Relaxed crystal structures

Y3NiIr2Al3 (P-62m), relaxed in r2SCAN:
{"group": "P-62m", "cell": {"a": 6.896, "c": 4.064}, "sites": [["Y", "3f", 0.4094, 0, 0], ["Ni", "1a", 0, 0, 0], ["Ir", "2d", "1/3", "2/3", 0.5], ["Al", "3g", 0.7665, 0, 0.5]]}

Y3Ni2RuAl3 (P-62m), relaxed in r2SCAN:
{"group": "P-62m", "cell": {"a": 7.014, "c": 3.916}, "sites": [["Y", "3f", 0.4228, 0, 0], ["Ru", "1a", 0, 0, 0], ["Ni", "2d", "1/3", "2/3", 0.5], ["Al", "3g", 0.7628, 0, 0.5]]}

Y3NiRh2Al3 (P-62m), relaxed in PBEsol:
{"group": "P-62m", "cell": {"a": 6.92, "c": 3.947}, "sites": [["Y", "3f", 0.4108, 0, 0], ["Ni", "1a", 0, 0, 0], ["Rh", "2d", "1/3", "2/3", 0.5], ["Al", "3g", 0.7656, 0, 0.5]]}

Y3CoNi2Al3 (P-62m), relaxed in r2SCAN:
{"group": "P-62m", "cell": {"a": 6.964, "c": 3.851}, "sites": [["Y", "3f", 0.4163, 0, 0], ["Co", "1a", 0, 0, 0], ["Ni", "2d", "1/3", "2/3", 0.5], ["Al", "3g", 0.7687, 0, 0.5]]}

Y3CoNi2Al3 (P-62m), relaxed in PBEsol:
{"group": "P-62m", "cell": {"a": 6.911, "c": 3.813}, "sites": [["Y", "3f", 0.4162, 0, 0], ["Co", "1a", 0, 0, 0], ["Ni", "2d", "1/3", "2/3", 0.5], ["Al", "3g", 0.766, 0, 0.5]]}

YMgIr (P-62m), relaxed in r2SCAN:
{"group": "P-62m", "cell": {"a": 7.229, "c": 4.066}, "sites": [["Y", "3f", 0.4096, 0, 0], ["Ir", "1a", 0, 0, 0], ["Ir", "2d", "1/3", "2/3", 0.5], ["Mg", "3g", 0.7563, 0, 0.5]]}

Y3Zr3NiSb2 (P-62m), relaxed in PBEsol:
{"group": "P-62m", "cell": {"a": 7.835, "c": 3.96}, "sites": [["Y", "3f", 0.4018, 0, 0], ["Ni", "1a", 0, 0, 0], ["Sb", "2d", "1/3", "2/3", 0.5], ["Zr", "3g", 0.7724, 0, 0.5]]}

YIrZn (P-62m), relaxed in r2SCAN:
{"group": "P-62m", "cell": {"a": 7.069, "c": 3.928}, "sites": [["Y", "3f", 0.4074, 0, 0], ["Ir", "1a", 0, 0, 0], ["Ir", "2d", "1/3", "2/3", 0.5], ["Zn", "3g", 0.7555, 0, 0.5]]}

Y3Ni2IrAl3 (P-62m), relaxed in r2SCAN:
{"group": "P-62m", "cell": {"a": 6.988, "c": 3.956}, "sites": [["Y", "3f", 0.4214, 0, 0], ["Ir", "1a", 0, 0, 0], ["Ni", "2d", "1/3", "2/3", 0.5], ["Al", "3g", 0.7627, 0, 0.5]]}
